Relaxed structures from a DFT study of an adlayer of RuCp on Al-terminated RuAl(100)

They can include metastable forms and reference structures, such as a clean host or a free molecule. Learned potentials proposed many of the starting structures, and made any amorphous part.

A slab (Al72C5H5Ru55), relaxed in rev-vdW-DF2 with the first 72 atoms held:
137
Lattice="12.6974 0 0 0 12.6974 0 0 0 27.5" pbc="T T F"
Al 0 0 6
Al 4.233 0 6
Al 8.465 0 6
Al 2.116 2.116 6
Al 6.349 2.116 6
Al 10.581 2.116 6
Al 0 4.233 6
Al 4.233 4.233 6
Al 8.465 4.233 6
Al 2.116 6.349 6
Al 6.349 6.349 6
Al 10.581 6.349 6
Al 0 8.465 6
Al 4.233 8.465 6
Al 8.465 8.465 6
Al 2.116 10.581 6
Al 6.349 10.581 6
Al 10.581 10.581 6
Ru 2.116 0 7.496
Ru 6.349 0 7.496
Ru 10.581 0 7.496
Ru 0 2.116 7.496
Ru 4.233 2.116 7.496
Ru 8.465 2.116 7.496
Ru 2.116 4.233 7.496
Ru 6.349 4.233 7.496
Ru 10.581 4.233 7.496
Ru 0 6.349 7.496
Ru 4.233 6.349 7.496
Ru 8.465 6.349 7.496
Ru 2.116 8.465 7.496
Ru 6.349 8.465 7.496
Ru 10.581 8.465 7.496
Ru 0 10.581 7.496
Ru 4.233 10.581 7.496
Ru 8.465 10.581 7.496
Al 0 0 8.993
Al 4.233 0 8.993
Al 8.465 0 8.993
Al 2.116 2.116 8.993
Al 6.349 2.116 8.993
Al 10.581 2.116 8.993
Al 0 4.233 8.993
Al 4.233 4.233 8.993
Al 8.465 4.233 8.993
Al 2.116 6.349 8.993
Al 6.349 6.349 8.993
Al 10.581 6.349 8.993
Al 0 8.465 8.993
Al 4.233 8.465 8.993
Al 8.465 8.465 8.993
Al 2.116 10.581 8.993
Al 6.349 10.581 8.993
Al 10.581 10.581 8.993
Ru 2.116 0 10.489
Ru 6.349 0 10.489
Ru 10.581 0 10.489
Ru 0 2.116 10.489
Ru 4.233 2.116 10.489
Ru 8.465 2.116 10.489
Ru 2.116 4.233 10.489
Ru 6.349 4.233 10.489
Ru 10.581 4.233 10.489
Ru 0 6.349 10.489
Ru 4.233 6.349 10.489
Ru 8.465 6.349 10.489
Ru 2.116 8.465 10.489
Ru 6.349 8.465 10.489
Ru 10.581 8.465 10.489
Ru 0 10.581 10.489
Ru 4.233 10.581 10.489
Ru 8.465 10.581 10.489
Al -0.001 0 11.954
Al 4.232 -0.001 11.97
Al 8.466 0 11.954
Al 2.121 2.112 11.957
Al 6.344 2.112 11.957
Al 10.581 2.116 11.954
Al 4.232 4.221 11.961
Al 8.469 4.237 11.957
Al 12.694 4.238 11.957
Al 2.106 6.349 11.961
Al 6.36 6.349 11.961
Al 10.582 6.349 11.97
Al 4.232 8.476 11.961
Al 8.469 8.46 11.957
Al 12.694 8.46 11.957
Al 2.122 10.585 11.957
Al 6.344 10.585 11.957
Al 10.581 10.582 11.954
Ru 4.233 6.348 13.4
Ru 2.115 0 13.528
Ru 6.35 0 13.527
Ru 10.581 0 13.54
Ru 0 2.116 13.533
Ru 8.464 2.117 13.535
Ru 2.121 4.237 13.49
Ru 6.343 4.238 13.489
Ru 10.582 4.232 13.527
Ru 2.122 8.459 13.491
Ru 6.343 8.459 13.49
Ru 10.582 8.466 13.527
Ru 0 10.581 13.534
Ru 8.464 10.58 13.535
Ru 4.233 2.149 13.572
Ru 0.034 6.349 13.573
Ru 8.431 6.349 13.572
Ru 4.233 10.546 13.574
Al 0.005 0 14.779
Al 4.233 -0.001 14.771
Al 8.459 0 14.779
Al 2.116 2.131 14.776
Al 6.348 2.131 14.777
Al 10.582 2.122 14.779
Al 0.016 4.232 14.777
Al 8.451 4.233 14.776
Al 10.581 6.349 14.771
Al 0.016 8.465 14.777
Al 8.451 8.464 14.776
Al 2.116 10.566 14.776
Al 6.348 10.566 14.777
Al 10.581 10.575 14.779
Al 4.232 4.308 14.912
Al 2.197 6.349 14.913
Al 6.273 6.349 14.921
Al 4.233 8.385 14.921
Ru 4.24 6.341 16.372
C 3.789 5.151 18.235
C 2.956 6.315 18.244
H 3.443 4.12 18.256
H 6.028 4.935 18.311
C 5.156 5.582 18.264
H 1.869 6.321 18.272
C 5.166 7.018 18.29
C 3.804 7.468 18.276
H 3.471 8.502 18.331
H 6.047 7.651 18.359

A slab (Al72C5H5Ru55), relaxed in rev-vdW-DF2 with the first 72 atoms held:
137
Lattice="12.6974 0 0 0 12.6974 0 0 0 27.5" pbc="T T F"
Al 0 0 6
Al 4.233 0 6
Al 8.465 0 6
Al 2.116 2.116 6
Al 6.349 2.116 6
Al 10.581 2.116 6
Al 0 4.233 6
Al 4.233 4.233 6
Al 8.465 4.233 6
Al 2.116 6.349 6
Al 6.349 6.349 6
Al 10.581 6.349 6
Al 0 8.465 6
Al 4.233 8.465 6
Al 8.465 8.465 6
Al 2.116 10.581 6
Al 6.349 10.581 6
Al 10.581 10.581 6
Ru 2.116 0 7.496
Ru 6.349 0 7.496
Ru 10.581 0 7.496
Ru 0 2.116 7.496
Ru 4.233 2.116 7.496
Ru 8.465 2.116 7.496
Ru 2.116 4.233 7.496
Ru 6.349 4.233 7.496
Ru 10.581 4.233 7.496
Ru 0 6.349 7.496
Ru 4.233 6.349 7.496
Ru 8.465 6.349 7.496
Ru 2.116 8.465 7.496
Ru 6.349 8.465 7.496
Ru 10.581 8.465 7.496
Ru 0 10.581 7.496
Ru 4.233 10.581 7.496
Ru 8.465 10.581 7.496
Al 0 0 8.993
Al 4.233 0 8.993
Al 8.465 0 8.993
Al 2.116 2.116 8.993
Al 6.349 2.116 8.993
Al 10.581 2.116 8.993
Al 0 4.233 8.993
Al 4.233 4.233 8.993
Al 8.465 4.233 8.993
Al 2.116 6.349 8.993
Al 6.349 6.349 8.993
Al 10.581 6.349 8.993
Al 0 8.465 8.993
Al 4.233 8.465 8.993
Al 8.465 8.465 8.993
Al 2.116 10.581 8.993
Al 6.349 10.581 8.993
Al 10.581 10.581 8.993
Ru 2.116 0 10.489
Ru 6.349 0 10.489
Ru 10.581 0 10.489
Ru 0 2.116 10.489
Ru 4.233 2.116 10.489
Ru 8.465 2.116 10.489
Ru 2.116 4.233 10.489
Ru 6.349 4.233 10.489
Ru 10.581 4.233 10.489
Ru 0 6.349 10.489
Ru 4.233 6.349 10.489
Ru 8.465 6.349 10.489
Ru 2.116 8.465 10.489
Ru 6.349 8.465 10.489
Ru 10.581 8.465 10.489
Ru 0 10.581 10.489
Ru 4.233 10.581 10.489
Ru 8.465 10.581 10.489
Al 8.465 -0.001 11.954
Al 2.116 2.106 11.961
Al 6.353 2.121 11.957
Al 10.578 2.122 11.957
Al 4.243 4.232 11.961
Al 8.465 4.233 11.97
Al 12.687 4.232 11.961
Al 6.352 6.344 11.957
Al 10.578 6.344 11.957
Al 2.116 6.359 11.961
Al 0.005 8.469 11.957
Al 4.228 8.469 11.957
Al 8.465 8.465 11.954
Al 2.116 10.581 11.97
Al 6.349 10.581 11.954
Al 10.581 10.581 11.954
Al 0.005 12.694 11.957
Al 4.227 12.694 11.957
Ru 2.116 4.233 13.401
Ru 6.348 0 13.534
Ru 10.581 0 13.533
Ru 0.005 2.121 13.491
Ru 4.227 2.122 13.49
Ru 8.465 2.115 13.527
Ru 0.006 6.343 13.49
Ru 4.226 6.343 13.489
Ru 8.465 6.35 13.527
Ru 6.348 8.464 13.535
Ru 10.582 8.464 13.534
Ru -0.001 10.582 13.527
Ru 4.233 10.582 13.527
Ru 8.465 10.581 13.54
Ru 2.116 0.033 13.573
Ru 6.314 4.233 13.573
Ru 10.615 4.233 13.573
Ru 2.116 8.43 13.573
Al 0 0.016 14.777
Al 4.232 0.015 14.777
Al 8.465 0.005 14.779
Al 6.334 2.116 14.776
Al 10.597 2.116 14.777
Al 8.465 4.233 14.77
Al 6.334 6.348 14.776
Al 10.596 6.348 14.777
Al 0 8.451 14.776
Al 4.232 8.451 14.776
Al 8.465 8.459 14.779
Al 2.116 10.581 14.77
Al 6.343 10.582 14.779
Al 10.587 10.582 14.779
Al 2.116 2.195 14.912
Al 0.079 4.232 14.914
Al 4.155 4.233 14.92
Al 2.116 6.271 14.923
Ru 2.118 4.234 16.373
C 1.945 2.948 18.235
C 0.885 3.91 18.244
H 1.825 1.868 18.255
H 4.177 3.207 18.306
C 3.189 3.657 18.263
H 12.519 3.686 18.27
C 2.899 5.063 18.293
C 1.472 5.218 18.279
H 0.929 6.158 18.337
H 3.629 5.864 18.364

A slab (Al72C10H10Ru56), relaxed in rev-vdW-DF2 with the first 72 atoms held:
148
Lattice="12.6974 0 0 0 12.6974 0 0 0 27.5" pbc="T T F"
Al 0 0 6
Al 4.233 0 6
Al 8.465 0 6
Al 2.116 2.116 6
Al 6.349 2.116 6
Al 10.581 2.116 6
Al 0 4.233 6
Al 4.233 4.233 6
Al 8.465 4.233 6
Al 2.116 6.349 6
Al 6.349 6.349 6
Al 10.581 6.349 6
Al 0 8.465 6
Al 4.233 8.465 6
Al 8.465 8.465 6
Al 2.116 10.581 6
Al 6.349 10.581 6
Al 10.581 10.581 6
Ru 2.116 0 7.496
Ru 6.349 0 7.496
Ru 10.581 0 7.496
Ru 0 2.116 7.496
Ru 4.233 2.116 7.496
Ru 8.465 2.116 7.496
Ru 2.116 4.233 7.496
Ru 6.349 4.233 7.496
Ru 10.581 4.233 7.496
Ru 0 6.349 7.496
Ru 4.233 6.349 7.496
Ru 8.465 6.349 7.496
Ru 2.116 8.465 7.496
Ru 6.349 8.465 7.496
Ru 10.581 8.465 7.496
Ru 0 10.581 7.496
Ru 4.233 10.581 7.496
Ru 8.465 10.581 7.496
Al 0 0 8.993
Al 4.233 0 8.993
Al 8.465 0 8.993
Al 2.116 2.116 8.993
Al 6.349 2.116 8.993
Al 10.581 2.116 8.993
Al 0 4.233 8.993
Al 4.233 4.233 8.993
Al 8.465 4.233 8.993
Al 2.116 6.349 8.993
Al 6.349 6.349 8.993
Al 10.581 6.349 8.993
Al 0 8.465 8.993
Al 4.233 8.465 8.993
Al 8.465 8.465 8.993
Al 2.116 10.581 8.993
Al 6.349 10.581 8.993
Al 10.581 10.581 8.993
Ru 2.116 0 10.489
Ru 6.349 0 10.489
Ru 10.581 0 10.489
Ru 0 2.116 10.489
Ru 4.233 2.116 10.489
Ru 8.465 2.116 10.489
Ru 2.116 4.233 10.489
Ru 6.349 4.233 10.489
Ru 10.581 4.233 10.489
Ru 0 6.349 10.489
Ru 4.233 6.349 10.489
Ru 8.465 6.349 10.489
Ru 2.116 8.465 10.489
Ru 6.349 8.465 10.489
Ru 10.581 8.465 10.489
Ru 0 10.581 10.489
Ru 4.233 10.581 10.489
Ru 8.465 10.581 10.489
Al 0 0.009 11.961
Al 2.116 2.116 11.96
Al 6.344 2.113 11.957
Al 10.586 2.119 11.957
Al 4.232 4.223 11.961
Al 8.468 4.238 11.957
Al 12.694 4.235 11.972
Al 2.103 6.345 11.963
Al 6.358 6.349 11.961
Al 10.585 6.344 11.972
Al 4.236 8.479 11.963
Al 8.465 8.465 11.96
Al 12.694 8.451 11.963
Al 2.13 10.585 11.963
Al 6.346 10.585 11.972
Al 10.572 10.582 11.961
Al 4.237 12.694 11.972
Al 8.462 12.692 11.957
Ru 4.231 6.351 13.404
Ru 0.003 10.578 13.404
Ru 6.35 0.001 13.524
Ru 8.465 2.116 13.537
Ru 2.121 4.235 13.486
Ru 6.342 4.239 13.495
Ru 10.581 4.23 13.524
Ru 2.116 8.465 13.464
Ru 6.346 8.46 13.485
Ru 10.586 8.47 13.485
Ru 2.112 12.694 13.486
Ru 10.588 12.691 13.498
Ru 0.001 2.082 13.575
Ru 4.232 2.151 13.574
Ru 8.432 6.35 13.575
Ru 0.038 6.386 13.603
Ru 4.196 10.544 13.603
Ru 8.499 10.58 13.575
Al 8.476 -0.001 14.78
Al 2.116 2.115 14.779
Al 6.347 2.127 14.78
Al 10.583 2.104 14.781
Al 0.014 4.237 14.769
Al 8.455 4.234 14.779
Al 10.586 6.361 14.767
Al 8.466 8.465 14.778
Al 6.344 10.568 14.768
Al 4.219 12.693 14.768
Al 4.225 4.313 14.918
Al 2.187 6.349 14.919
Al 6.271 6.356 14.918
Al 4.231 8.397 14.919
Al 0.003 8.53 14.926
Al 2.049 10.579 14.919
Al 10.663 10.574 14.918
Al 0.008 12.613 14.913
Ru 4.236 6.355 16.372
Ru 0.007 10.567 16.372
H 0.12 0.27 18.234
C 5.182 5.574 18.24
C 11.549 11.11 18.227
H 10.538 11.509 18.243
C 0.057 11.882 18.222
H 3.407 4.187 18.295
H 6.027 4.891 18.267
C 3.797 5.201 18.257
H 1.931 6.448 18.338
C 3.015 6.4 18.283
C 5.253 7.007 18.258
C 3.913 7.516 18.283
H 6.161 7.603 18.297
H 3.632 8.564 18.338
H 11.22 8.884 18.345
C 0.645 9.641 18.308
C 11.91 9.722 18.282
C 1.165 10.976 18.268
H 2.214 11.258 18.317
H 1.231 8.731 18.39

A slab (Al72C10H10Ru56), relaxed in rev-vdW-DF2 with the first 72 atoms held:
148
Lattice="12.6974 0 0 0 12.6974 0 0 0 27.5" pbc="T T F"
Al 0 0 6
Al 4.233 0 6
Al 8.465 0 6
Al 2.116 2.116 6
Al 6.349 2.116 6
Al 10.581 2.116 6
Al 0 4.233 6
Al 4.233 4.233 6
Al 8.465 4.233 6
Al 2.116 6.349 6
Al 6.349 6.349 6
Al 10.581 6.349 6
Al 0 8.465 6
Al 4.233 8.465 6
Al 8.465 8.465 6
Al 2.116 10.581 6
Al 6.349 10.581 6
Al 10.581 10.581 6
Ru 2.116 0 7.496
Ru 6.349 0 7.496
Ru 10.581 0 7.496
Ru 0 2.116 7.496
Ru 4.233 2.116 7.496
Ru 8.465 2.116 7.496
Ru 2.116 4.233 7.496
Ru 6.349 4.233 7.496
Ru 10.581 4.233 7.496
Ru 0 6.349 7.496
Ru 4.233 6.349 7.496
Ru 8.465 6.349 7.496
Ru 2.116 8.465 7.496
Ru 6.349 8.465 7.496
Ru 10.581 8.465 7.496
Ru 0 10.581 7.496
Ru 4.233 10.581 7.496
Ru 8.465 10.581 7.496
Al 0 0 8.993
Al 4.233 0 8.993
Al 8.465 0 8.993
Al 2.116 2.116 8.993
Al 6.349 2.116 8.993
Al 10.581 2.116 8.993
Al 0 4.233 8.993
Al 4.233 4.233 8.993
Al 8.465 4.233 8.993
Al 2.116 6.349 8.993
Al 6.349 6.349 8.993
Al 10.581 6.349 8.993
Al 0 8.465 8.993
Al 4.233 8.465 8.993
Al 8.465 8.465 8.993
Al 2.116 10.581 8.993
Al 6.349 10.581 8.993
Al 10.581 10.581 8.993
Ru 2.116 0 10.489
Ru 6.349 0 10.489
Ru 10.581 0 10.489
Ru 0 2.116 10.489
Ru 4.233 2.116 10.489
Ru 8.465 2.116 10.489
Ru 2.116 4.233 10.489
Ru 6.349 4.233 10.489
Ru 10.581 4.233 10.489
Ru 0 6.349 10.489
Ru 4.233 6.349 10.489
Ru 8.465 6.349 10.489
Ru 2.116 8.465 10.489
Ru 6.349 8.465 10.489
Ru 10.581 8.465 10.489
Ru 0 10.581 10.489
Ru 4.233 10.581 10.489
Ru 8.465 10.581 10.489
Al 4.242 0 11.961
Al 2.12 2.13 11.963
Al 6.349 2.116 11.96
Al 10.578 2.102 11.964
Al 0.014 4.236 11.964
Al 4.229 4.236 11.972
Al 8.455 4.233 11.961
Al 2.12 6.345 11.972
Al 6.346 6.343 11.957
Al 10.581 6.358 11.961
Al 0 8.464 11.96
Al 4.227 8.462 11.957
Al 8.47 8.468 11.957
Al 2.116 10.572 11.961
Al 6.352 10.586 11.957
Al 10.577 10.584 11.972
Al 8.468 12.693 11.972
Al 12.683 12.694 11.963
Ru 2.114 0.002 13.404
Ru 10.584 4.229 13.403
Ru -0.001 2.118 13.465
Ru 4.229 2.111 13.486
Ru 8.469 2.12 13.485
Ru 4.234 6.349 13.524
Ru 8.471 6.343 13.497
Ru 12.693 6.344 13.486
Ru 6.348 8.466 13.536
Ru 0.004 10.583 13.485
Ru 4.225 10.588 13.496
Ru 8.464 10.579 13.524
Ru 6.314 0 13.575
Ru 10.618 0.037 13.603
Ru 2.078 4.194 13.604
Ru 6.381 4.231 13.574
Ru 10.582 8.431 13.575
Ru 2.116 8.498 13.574
Al 8.469 0.012 14.768
Al 6.35 2.116 14.779
Al 4.227 4.218 14.769
Al 2.103 6.344 14.768
Al 6.36 6.348 14.78
Al 0 8.463 14.779
Al 4.231 8.475 14.779
Al 8.466 8.453 14.78
Al 6.338 10.582 14.78
Al 10.595 10.586 14.769
Al 0.068 0.001 14.915
Al 4.152 0.007 14.922
Al 2.116 2.046 14.919
Al 10.584 2.183 14.927
Al 8.546 4.226 14.909
Al 12.629 4.23 14.93
Al 10.588 6.265 14.911
Al 2.109 10.659 14.918
Ru 2.109 -0.001 16.37
Ru 10.582 4.224 16.373
C 9.252 4.549 18.179
H 8.182 4.743 18.159
C 10.283 5.542 18.193
H 10.129 6.619 18.184
C 1.529 11.604 18.246
C 0.871 0.179 18.259
H 12.493 0.337 18.294
C 3.158 0.559 18.275
H 4.12 1.061 18.33
C 1.877 1.198 18.277
H 1.702 2.27 18.326
H 9.357 2.307 18.328
C 9.874 3.262 18.272
C 11.293 3.46 18.347
C 11.546 4.872 18.295
H 1.039 10.634 18.275
H 3.718 11.074 18.294
C 2.945 11.837 18.254
H 12.517 5.352 18.371
H 12.041 2.683 18.471

A slab (Al72C10H10Ru56), relaxed in rev-vdW-DF2 with the first 72 atoms held:
148
Lattice="12.6974 0 0 0 12.6974 0 0 0 27.5" pbc="T T F"
Al 0 0 6
Al 4.233 0 6
Al 8.465 0 6
Al 2.116 2.116 6
Al 6.349 2.116 6
Al 10.581 2.116 6
Al 0 4.233 6
Al 4.233 4.233 6
Al 8.465 4.233 6
Al 2.116 6.349 6
Al 6.349 6.349 6
Al 10.581 6.349 6
Al 0 8.465 6
Al 4.233 8.465 6
Al 8.465 8.465 6
Al 2.116 10.581 6
Al 6.349 10.581 6
Al 10.581 10.581 6
Ru 2.116 0 7.496
Ru 6.349 0 7.496
Ru 10.581 0 7.496
Ru 0 2.116 7.496
Ru 4.233 2.116 7.496
Ru 8.465 2.116 7.496
Ru 2.116 4.233 7.496
Ru 6.349 4.233 7.496
Ru 10.581 4.233 7.496
Ru 0 6.349 7.496
Ru 4.233 6.349 7.496
Ru 8.465 6.349 7.496
Ru 2.116 8.465 7.496
Ru 6.349 8.465 7.496
Ru 10.581 8.465 7.496
Ru 0 10.581 7.496
Ru 4.233 10.581 7.496
Ru 8.465 10.581 7.496
Al 0 0 8.993
Al 4.233 0 8.993
Al 8.465 0 8.993
Al 2.116 2.116 8.993
Al 6.349 2.116 8.993
Al 10.581 2.116 8.993
Al 0 4.233 8.993
Al 4.233 4.233 8.993
Al 8.465 4.233 8.993
Al 2.116 6.349 8.993
Al 6.349 6.349 8.993
Al 10.581 6.349 8.993
Al 0 8.465 8.993
Al 4.233 8.465 8.993
Al 8.465 8.465 8.993
Al 2.116 10.581 8.993
Al 6.349 10.581 8.993
Al 10.581 10.581 8.993
Ru 2.116 0 10.489
Ru 6.349 0 10.489
Ru 10.581 0 10.489
Ru 0 2.116 10.489
Ru 4.233 2.116 10.489
Ru 8.465 2.116 10.489
Ru 2.116 4.233 10.489
Ru 6.349 4.233 10.489
Ru 10.581 4.233 10.489
Ru 0 6.349 10.489
Ru 4.233 6.349 10.489
Ru 8.465 6.349 10.489
Ru 2.116 8.465 10.489
Ru 6.349 8.465 10.489
Ru 10.581 8.465 10.489
Ru 0 10.581 10.489
Ru 4.233 10.581 10.489
Ru 8.465 10.581 10.489
Al 4.242 0 11.962
Al 2.119 2.13 11.963
Al 6.349 2.116 11.96
Al 10.578 2.102 11.963
Al 0.014 4.237 11.963
Al 4.229 4.236 11.972
Al 8.456 4.233 11.962
Al 2.12 6.345 11.971
Al 6.346 6.343 11.957
Al 10.581 6.358 11.961
Al 0 8.464 11.959
Al 4.227 8.462 11.957
Al 8.47 8.467 11.957
Al 2.116 10.572 11.961
Al 6.352 10.586 11.957
Al 10.577 10.585 11.972
Al 8.468 12.693 11.972
Al 12.683 12.694 11.963
Ru 2.114 0.003 13.404
Ru 10.584 4.229 13.404
Ru -0.001 2.117 13.464
Ru 4.229 2.111 13.485
Ru 8.47 2.121 13.485
Ru 4.234 6.35 13.524
Ru 8.471 6.342 13.497
Ru 12.694 6.345 13.486
Ru 6.348 8.466 13.537
Ru 0.004 10.583 13.486
Ru 4.225 10.589 13.496
Ru 8.464 10.579 13.523
Ru 6.314 0.001 13.576
Ru 10.617 0.038 13.603
Ru 2.079 4.195 13.602
Ru 6.383 4.231 13.575
Ru 10.582 8.431 13.574
Ru 2.116 8.499 13.574
Al 8.469 0.012 14.768
Al 6.349 2.116 14.778
Al 4.228 4.219 14.768
Al 2.103 6.345 14.768
Al 6.359 6.348 14.779
Al 0 8.464 14.778
Al 4.231 8.476 14.78
Al 8.466 8.453 14.78
Al 6.339 10.582 14.78
Al 10.595 10.586 14.768
Al 0.068 0.001 14.913
Al 4.152 0.007 14.924
Al 2.115 2.049 14.918
Al 10.584 2.183 14.93
Al 8.546 4.225 14.917
Al 12.63 4.23 14.921
Al 10.589 6.265 14.91
Al 2.109 10.662 14.919
Ru 2.108 0.007 16.371
Ru 10.586 4.225 16.373
C 0.837 0.088 18.247
C 9.431 4.824 18.209
H 8.427 5.242 18.211
C 10.651 5.574 18.198
H 10.733 6.659 18.191
C 1.597 11.572 18.25
H 12.45 0.156 18.274
C 3.085 0.655 18.279
C 1.755 1.188 18.265
H 4.002 1.235 18.338
H 1.49 2.241 18.304
C 11.196 3.325 18.332
C 9.767 3.431 18.294
C 11.741 4.649 18.269
H 0.098 4.911 18.32
H 1.188 10.566 18.283
H 3.821 11.222 18.321
C 2.989 11.92 18.268
H 11.766 2.407 18.438
H 9.061 2.608 18.369

A slab (Al72C10H10Ru56), relaxed in rev-vdW-DF2 with the first 72 atoms held:
148
Lattice="12.6974 0 0 0 12.6974 0 0 0 27.5" pbc="T T F"
Al 0 0 6
Al 4.233 0 6
Al 8.465 0 6
Al 2.116 2.116 6
Al 6.349 2.116 6
Al 10.581 2.116 6
Al 0 4.233 6
Al 4.233 4.233 6
Al 8.465 4.233 6
Al 2.116 6.349 6
Al 6.349 6.349 6
Al 10.581 6.349 6
Al 0 8.465 6
Al 4.233 8.465 6
Al 8.465 8.465 6
Al 2.116 10.581 6
Al 6.349 10.581 6
Al 10.581 10.581 6
Ru 2.116 0 7.496
Ru 6.349 0 7.496
Ru 10.581 0 7.496
Ru 0 2.116 7.496
Ru 4.233 2.116 7.496
Ru 8.465 2.116 7.496
Ru 2.116 4.233 7.496
Ru 6.349 4.233 7.496
Ru 10.581 4.233 7.496
Ru 0 6.349 7.496
Ru 4.233 6.349 7.496
Ru 8.465 6.349 7.496
Ru 2.116 8.465 7.496
Ru 6.349 8.465 7.496
Ru 10.581 8.465 7.496
Ru 0 10.581 7.496
Ru 4.233 10.581 7.496
Ru 8.465 10.581 7.496
Al 0 0 8.993
Al 4.233 0 8.993
Al 8.465 0 8.993
Al 2.116 2.116 8.993
Al 6.349 2.116 8.993
Al 10.581 2.116 8.993
Al 0 4.233 8.993
Al 4.233 4.233 8.993
Al 8.465 4.233 8.993
Al 2.116 6.349 8.993
Al 6.349 6.349 8.993
Al 10.581 6.349 8.993
Al 0 8.465 8.993
Al 4.233 8.465 8.993
Al 8.465 8.465 8.993
Al 2.116 10.581 8.993
Al 6.349 10.581 8.993
Al 10.581 10.581 8.993
Ru 2.116 0 10.489
Ru 6.349 0 10.489
Ru 10.581 0 10.489
Ru 0 2.116 10.489
Ru 4.233 2.116 10.489
Ru 8.465 2.116 10.489
Ru 2.116 4.233 10.489
Ru 6.349 4.233 10.489
Ru 10.581 4.233 10.489
Ru 0 6.349 10.489
Ru 4.233 6.349 10.489
Ru 8.465 6.349 10.489
Ru 2.116 8.465 10.489
Ru 6.349 8.465 10.489
Ru 10.581 8.465 10.489
Ru 0 10.581 10.489
Ru 4.233 10.581 10.489
Ru 8.465 10.581 10.489
Al 0.005 0.003 11.957
Al 4.232 -0.001 11.96
Al 2.113 2.119 11.972
Al 6.348 2.107 11.961
Al 10.584 2.122 11.957
Al 0.003 4.228 11.971
Al 4.219 4.229 11.963
Al 8.474 4.232 11.961
Al 2.113 6.335 11.963
Al 10.582 6.349 11.959
Al 6.352 6.363 11.963
Al 4.246 8.469 11.963
Al 8.461 8.469 11.972
Al 12.688 8.466 11.961
Al 2.116 10.59 11.961
Al 6.353 10.578 11.972
Al 10.578 10.576 11.957
Al 8.46 12.695 11.957
Ru 6.346 4.235 13.404
Ru 2.118 8.462 13.404
Ru 10.581 0.001 13.537
Ru -0.001 2.114 13.524
Ru 4.237 2.119 13.486
Ru 8.457 2.123 13.496
Ru 4.231 6.35 13.464
Ru 8.462 6.344 13.484
Ru 0.004 6.353 13.484
Ru 0.007 10.576 13.497
Ru 4.228 10.578 13.487
Ru 8.466 10.583 13.524
Ru 6.348 0.036 13.575
Ru 10.547 4.233 13.575
Ru 2.153 4.27 13.603
Ru 6.31 8.429 13.603
Ru 10.614 8.464 13.574
Ru 2.117 12.663 13.575
Al 4.232 -0.001 14.779
Al 8.463 0.011 14.78
Al 2.13 2.121 14.769
Al 10.571 2.118 14.779
Al 0.004 4.245 14.768
Al 10.582 6.349 14.778
Al 8.459 8.452 14.768
Al 6.335 10.578 14.768
Al 10.592 10.58 14.779
Al 0.001 12.686 14.781
Al 6.341 2.2 14.922
Al 4.302 4.233 14.916
Al 8.385 4.239 14.921
Al 6.346 6.284 14.915
Al 2.119 6.414 14.927
Al 0.079 8.458 14.912
Al 4.162 8.463 14.925
Al 2.124 10.496 14.913
Ru 6.347 4.25 16.37
Ru 2.111 8.451 16.373
C 0.903 9.009 18.19
H 12.592 9.416 18.176
C 2.115 9.773 18.219
H 2.184 10.858 18.23
H 5.577 2.082 18.323
H 8.166 2.888 18.316
C 5.926 3.11 18.272
C 7.295 3.537 18.266
H 4.011 4.283 18.304
C 5.098 4.277 18.264
C 7.31 4.973 18.256
C 5.95 5.428 18.253
H 8.193 5.605 18.295
H 5.626 6.465 18.283
H 0.556 6.786 18.306
C 2.683 7.528 18.331
C 1.253 7.619 18.261
C 3.213 8.86 18.302
H 3.259 6.614 18.437
H 4.263 9.134 18.38
